Relaxed surfaces of Cu4Bi2O5 (C2)

Miller indices refer to the conventional cell with roughly a = 21.0 Å, b = 4.0 Å, c = 4.0 Å, beta = 91.5°. A slab's termination, or an adsorbate's site, needn't be the most stable one. Unless it was free, the lattice is the bulk crystal's, which may come from another functional.

A (911) slab (14 Bi, 28 Cu and 35 O atoms), relaxed in r2SCAN with the first 31 atoms held:
77
Lattice="5.6899 0 0 0.84 16.6872 0 0 0 26.1098" pbc="T T F"
Bi 4.105 4.143 10.997
Bi 4.308 0.203 11.192
O 0.14 2.282 11.18
O 2.925 2.338 11.206
O 5.22 14.615 11.169
Cu 5.184 9.108 11.373
O 5.185 10.965 11.417
Cu 2.323 9.268 11.508
O 5.125 7.294 11.65
Cu 0.842 13.901 12.237
Cu 3.895 13.895 12.212
Bi 1.295 6.453 12.658
O 1.57 0.238 12.83
O 3.02 4.592 12.841
Bi 1.498 2.513 12.853
O 5.805 4.648 12.867
Cu 2.374 11.418 13.034
O 2.375 13.274 13.078
Cu 5.203 11.577 13.169
O 2.315 9.604 13.311
Cu 1.085 16.205 13.873
Cu 3.722 16.211 13.897
Bi 4.175 8.762 14.319
O 4.449 2.547 14.491
Bi 4.377 4.823 14.514
O 5.899 6.901 14.502
O 2.994 6.958 14.528
Cu 5.253 13.727 14.695
O 5.254 15.584 14.738
Cu 2.392 13.887 14.83
O 5.194 11.914 14.972
O 5.603 5.316 7.303
Cu 5.323 7.089 7.449
O 5.256 8.936 7.433
Cu 5.104 3.645 7.711
Bi 5.302 16.257 7.881
O 3.932 14.265 8.039
Bi 5.293 12.629 8.1
O 0.899 14.341 8.103
O 4.979 1.904 8.154
Cu 1.062 5.237 8.731
Cu 3.924 8.941 8.656
Cu 0.916 8.961 8.653
Bi 1.153 1.903 9.31
O 3.892 16.628 9.429
O 2.343 12.239 9.468
Bi 2.461 14.482 9.609
O 1.006 16.587 9.57
O 2.419 8.865 9.711
Cu 2.512 6.995 9.814
Cu 5.275 7.071 9.801
O 2.318 5.178 10.064
Cu 3.758 11.591 10.42
Cu 0.948 11.606 10.463
Cu 3.046 1.812 15.436
Cu 5.736 1.841 15.617
O 1.94 4.698 16.108
O 3.016 9.253 16.098
Bi 1.722 7.064 16.273
Bi 1.157 11.19 16.321
O 1.562 1.077 16.366
Cu 2.39 15.875 16.404
O 5.831 9.293 16.533
Cu 5.459 16.256 16.479
O 2.611 14.053 16.639
Cu 0.551 4.138 17.13
Cu 3.2 3.827 17.183
Cu 2.864 0.784 17.682
O 3.649 7.224 17.684
O 5.469 11.929 17.773
Bi 4.174 9.339 17.885
Cu 4.857 2.028 18.147
Cu 4.417 5.669 18.081
O 2.718 11.294 18.074
O 4.549 0.227 18.206
Bi 3.779 13.038 18.214
O 4.824 3.859 18.274

A (601) slab (20 Bi, 40 Cu and 50 O atoms), relaxed in r2SCAN with the first 42 atoms held:
110
Lattice="8.0954 0 0 -2.0238 16.2825 0 0 0 27.339" pbc="T T F"
O 1.368 1.972 11.693
O 5.416 1.972 11.693
O -0.128 6.368 11.799
O 3.92 6.368 11.799
Bi 1.128 4.483 12.026
Bi 5.176 4.483 12.026
Cu -1.054 12.335 12.015
Cu 2.994 12.335 12.015
Bi 3.152 1.139 12.598
Bi 7.2 1.139 12.598
Cu -1.054 9.57 12.609
Cu 2.994 9.57 12.609
O -0.128 15.537 12.825
O 3.92 15.537 12.825
O 3.392 3.65 12.931
O 7.44 3.65 12.931
Cu 0.835 14.055 13.32
Cu 4.883 14.055 13.32
O 1.913 12.554 13.508
O 5.961 12.554 13.508
Cu 0.835 11.054 13.696
Cu 4.883 11.054 13.696
O 1.368 5.176 14.085
O 5.416 5.176 14.085
O -0.128 9.572 14.192
O 3.92 9.572 14.192
Bi 1.128 7.687 14.419
Bi 5.176 7.687 14.419
Cu -1.054 15.539 14.408
Cu 2.994 15.539 14.408
Bi 3.152 4.344 14.99
Bi 7.2 4.344 14.99
Cu -1.054 12.774 15.001
Cu 2.994 12.774 15.001
O 1.896 2.459 15.218
O 5.944 2.459 15.218
O -0.655 6.854 15.324
O 3.392 6.854 15.324
Cu 2.859 0.977 15.713
Cu 6.907 0.977 15.713
O 1.913 15.759 15.901
O 5.961 15.759 15.901
O 3.191 8.619 7.808
Cu 1.441 9.331 7.808
Cu -0.809 8.144 7.929
O -0.26 9.894 7.92
Cu 2.244 7.015 8.098
O -0.007 2.321 8.171
Cu 6.423 2.958 8.171
Cu 4.72 7.678 8.323
O 4.674 3.424 8.505
Cu 0.679 3.961 8.54
Cu 5.45 5.101 8.536
O 6.303 6.694 8.504
Cu 3.132 4.362 8.634
O 1.658 5.463 8.925
O 3.441 15.037 9.523
O -0.771 15.055 9.524
Bi 1.21 1.054 9.582
Cu -1.077 9.782 9.584
Bi 5.313 0.936 9.683
Cu 2.937 8.928 9.673
Cu 7.094 6.528 10.18
Cu 2.844 6.191 10.318
Bi 0.98 14.233 10.315
O 3.908 12.306 10.438
Bi 5.098 14.164 10.415
O 7.399 0.471 10.523
O -0.116 12.335 10.469
O 3.413 0.321 10.628
Cu 4.863 10.808 10.839
Cu 0.877 10.85 10.849
O 5.98 9.372 11.101
Cu 4.877 7.852 11.225
O 1.904 9.35 11.167
Cu 0.873 7.835 11.376
Cu 0.871 14.237 16.084
Cu 4.919 14.238 16.084
O 1.433 8.422 16.511
O 5.482 8.419 16.497
O -0.063 12.746 16.526
O 3.986 12.746 16.525
Cu 0.91 2.537 16.804
Cu 4.957 2.537 16.805
Bi 1.256 10.718 16.765
Bi 5.304 10.723 16.762
O 1.706 5.66 17.402
O 5.757 5.657 17.401
Bi 3.059 7.232 17.387
Bi 7.107 7.232 17.386
Cu -1.034 16.176 17.373
Cu 3.013 16.175 17.373
O -0.63 10.198 17.78
O 3.422 10.198 17.78
Cu 2.69 4.196 17.887
Cu 6.741 4.194 17.887
O -0.179 2.852 18.25
O 3.868 2.856 18.25
Cu 2.934 1.326 18.458
Cu 6.98 1.324 18.459
Bi 1.04 14.252 18.809
Bi 5.087 14.251 18.81
O 1.389 11.506 18.879
O 5.437 11.515 18.877
O -0.039 16.101 18.927
O 4.006 16.1 18.928
Bi -0.653 11.167 19.687
Bi 3.397 11.166 19.687
O -0.638 13.271 19.663
O 3.406 13.271 19.661

A (911) slab (14 Bi, 28 Cu and 35 O atoms), relaxed in r2SCAN with the first 25 atoms held:
77
Lattice="5.6899 0 0 0.84 16.6872 0 0 0 26.5662" pbc="T T F"
Cu 1.016 11.585 11.595
Cu 3.653 11.591 11.619
Bi 4.105 4.143 12.04
Bi 4.308 0.203 12.235
O 0.14 2.282 12.223
O 2.925 2.338 12.249
O 5.22 14.615 12.212
Cu 5.184 9.108 12.416
O 5.185 10.965 12.46
Cu 2.323 9.268 12.551
O 5.125 7.294 12.693
Cu 0.842 13.901 13.28
Cu 3.895 13.895 13.255
Bi 1.295 6.453 13.701
O 1.57 0.238 13.873
Bi 1.498 2.513 13.896
O 3.02 4.592 13.884
O 5.805 4.648 13.91
Cu 2.374 11.418 14.077
O 2.375 13.274 14.121
Cu 5.203 11.577 14.212
O 2.315 9.604 14.354
Cu 1.085 16.205 14.916
Cu 3.722 16.211 14.94
Bi 4.175 8.762 15.362
O 1.536 8.13 7.997
Cu 2.895 7.101 8.514
Cu 5.893 7.061 8.456
O 5.064 10.204 8.73
Bi 5.117 15.974 8.868
O 3.757 14.293 9.037
Cu 4.829 4.441 9.122
O 4.405 6.214 9.105
O 0.77 14.347 9.165
O 5.014 2.704 9.426
Bi 5.107 12.307 9.365
Cu 0.837 9.4 9.541
Cu 1.313 5.336 9.731
Cu 3.778 9.446 9.769
Bi 1.088 2.002 10.32
O 0.052 0.081 10.485
O 3.88 16.577 10.52
O 2.349 12.327 10.587
Bi 2.332 14.595 10.601
O 2.269 8.945 10.748
Cu 4.924 6.926 10.857
Cu 2.342 7.099 11.024
O 2.202 5.252 11.369
O 4.378 2.523 15.494
Bi 4.358 4.753 15.571
O 5.921 6.913 15.64
O 3.017 6.99 15.624
Cu 2.393 13.881 15.849
O 5.251 15.581 15.804
Cu 5.196 13.739 15.9
O 5.178 11.931 15.985
Cu 2.993 1.834 16.504
Cu 5.672 1.874 16.653
Bi 1.397 11.16 17.09
Bi 1.609 7.069 17.231
O 3.178 9.247 17.239
O 1.945 4.863 17.253
O 1.501 1.162 17.437
O 5.938 9.343 17.371
Cu 2.271 15.969 17.38
O 2.411 14.143 17.642
Cu 5.381 16.243 17.554
Cu 0.513 4.226 18.196
Cu 3.322 4.253 18.321
Bi 4.236 13.411 18.632
O 3.113 11.618 18.715
O 5.753 11.684 18.712
Cu 2.774 0.75 18.755
Bi 4.46 9.915 18.855
Cu 4.768 1.99 19.182
O 4.45 0.173 19.284
O 4.81 3.805 19.254
